Relaxed point defects in InAl2P3 (Cc)

Each is one defect in a periodic cell, named by the atoms that it adds and removes. Nearby atoms may have rearranged, and its site needn't be the most stable one. Unless it was free, the lattice is the bulk crystal's, which may come from another functional.

One interstitial F atom (Al16FIn8P24, charge +1), loosely relaxed in HSE06:
49
Lattice="-5.7088 5.9586 6.4775 -5.7088 -5.9586 6.4775 8.0318 5.9586 6.4784" pbc="T T T"
P 0.029 0.752 2.551
In -1.212 -1.315 3.276
Al -1.134 2.666 3.255
P -4.582 1.056 5.465
P -1.041 3.117 5.587
P -4.581 -2.736 5.748
P -4.507 4.905 5.742
P -1.077 -1.183 5.782
P 2.324 4.887 5.77
In -2.218 1.025 6.416
Al 4.592 4.981 6.448
In -5.715 -4.906 6.508
Al 1.162 2.957 6.48
Al -2.283 4.942 6.488
Al -2.371 -2.968 6.598
P -5.519 0.284 8.692
P -5.408 2.539 8.685
P 4.482 4.924 8.827
F -5.811 -2.177 8.933
P -2.062 1.142 8.941
P 1.216 2.915 8.87
P -2.339 4.999 8.861
P -2.326 -3.052 8.955
P 1.203 7.114 8.99
Al 3.481 6.962 9.607
In -3.384 -0.852 9.742
Al 0.128 0.994 9.711
Al -3.256 3.006 9.703
In 0.046 4.987 9.737
Al 3.352 3.099 9.816
Al -3.448 6.91 9.75
Al -7.208 1.048 9.98
P -0.05 0.982 12.082
P -3.302 3.119 12.08
P -3.521 6.945 12.121
P 0.095 9.081 12.096
P -7.001 1.039 12.264
P 0.08 4.916 12.281
Al 2.362 8.924 12.805
In -4.534 1.074 12.949
Al -1.067 2.952 12.922
Al 2.312 5.221 12.945
Al -4.528 4.956 12.952
In -1.13 7.032 12.968
P -0.992 2.845 15.292
P -4.633 4.946 15.325
P -1.25 7.129 15.514
Al -5.746 3.035 16.194
In -2.25 4.869 16.181

One interstitial F atom (Al16FIn8P24, atomic moments summing to 0.5 μB), loosely relaxed in HSE06:
49
Lattice="-5.7088 5.9586 6.4775 -5.7088 -5.9586 6.4775 8.0318 5.9586 6.4784" pbc="T T T"
P 0.109 0.966 2.552
Al -1.231 2.786 3.065
In -1.145 -1.06 3.302
P -1.028 3.176 5.467
P -4.498 -2.824 5.656
P -4.699 0.915 5.653
P -1.086 -1.074 5.82
P -4.5 4.822 5.773
P 2.394 4.897 5.825
In -2.277 1.105 6.411
Al 1.169 2.972 6.439
In -5.652 -4.949 6.486
Al -2.298 -2.96 6.547
Al -5.692 2.906 6.475
Al -2.258 4.977 6.451
Al 4.639 5.013 6.526
Al -5.785 -1.087 6.676
F -6.471 -2.436 7.977
P 1.269 2.901 8.842
P -2.34 4.988 8.842
P -2.203 -3.081 8.925
P -5.43 -0.285 8.877
P -5.617 2.894 8.869
P 4.516 5.004 8.898
P -2.116 1.223 8.958
P 1.178 7.087 9.018
Al 0.092 1.051 9.729
Al -3.395 3.055 9.726
Al 3.465 3.059 9.746
In 0.035 4.944 9.733
In -3.189 -0.921 9.801
Al -3.376 6.937 9.757
Al 3.394 6.922 9.777
Al -6.916 1.175 9.854
P -0.036 1.016 12.114
P -3.342 3.136 12.106
P -3.488 6.957 12.125
P 0.109 9.102 12.132
P -6.959 1.048 12.19
P 0.053 4.886 12.258
In -4.536 1.066 12.969
Al -1.126 2.961 12.962
Al -4.542 4.995 12.98
In -1.093 7.027 12.977
P -1.159 2.8 15.35
P -4.633 5.008 15.356
P -1.079 7.087 15.514
Al -5.676 3.05 16.226
In -2.241 4.929 16.215

One interstitial F atom (Al16FIn8P24, charge -1), relaxed in HSE06:
49
Lattice="-5.7088 5.9586 6.4775 -5.7088 -5.9586 6.4775 8.0318 5.9586 6.4784" pbc="T T T"
P 0.034 1.051 2.489
In -1.149 -1.073 3.242
P -1.188 2.923 5.483
P -4.725 0.928 5.631
P -4.52 -2.883 5.659
P 2.101 1.101 5.697
P 2.383 4.849 5.74
P -1.082 -1.176 5.777
P -4.391 4.797 5.812
In -5.67 -5.029 6.44
In -2.329 0.921 6.465
Al -5.691 2.94 6.472
Al 4.601 4.935 6.488
Al 0.932 3.163 6.58
Al -2.005 4.878 6.572
F -0.14 4.702 7.213
P -2.217 -3.167 8.884
P -5.821 -1.033 8.878
P -5.659 2.802 8.86
P 4.475 4.929 8.873
P -2.449 4.967 8.943
P -2.237 1.092 8.997
P 1.225 2.797 8.954
P 1.184 7.023 9.021
Al -6.906 -3.025 9.63
In -3.402 -1.065 9.702
Al -6.875 0.949 9.708
Al 0.009 0.94 9.745
Al -3.448 2.994 9.744
Al 3.421 6.898 9.729
Al 0.017 8.939 9.732
Al 3.446 2.965 9.754
In -0.024 4.884 9.766
Al -3.469 6.931 9.804
P -0.07 0.947 12.121
P -6.952 0.977 12.068
P -3.364 3.116 12.12
P 0.098 9.032 12.12
P 0.032 4.84 12.304
In -4.549 1.014 12.947
Al -1.147 2.909 12.948
Al -7.997 2.888 12.97
Al 2.277 4.928 12.983
Al -4.542 5.01 12.966
In -1.195 6.982 12.953
P -1.106 2.801 15.319
P -4.654 4.941 15.354
P -1.087 7.023 15.486
In -2.255 4.886 16.248
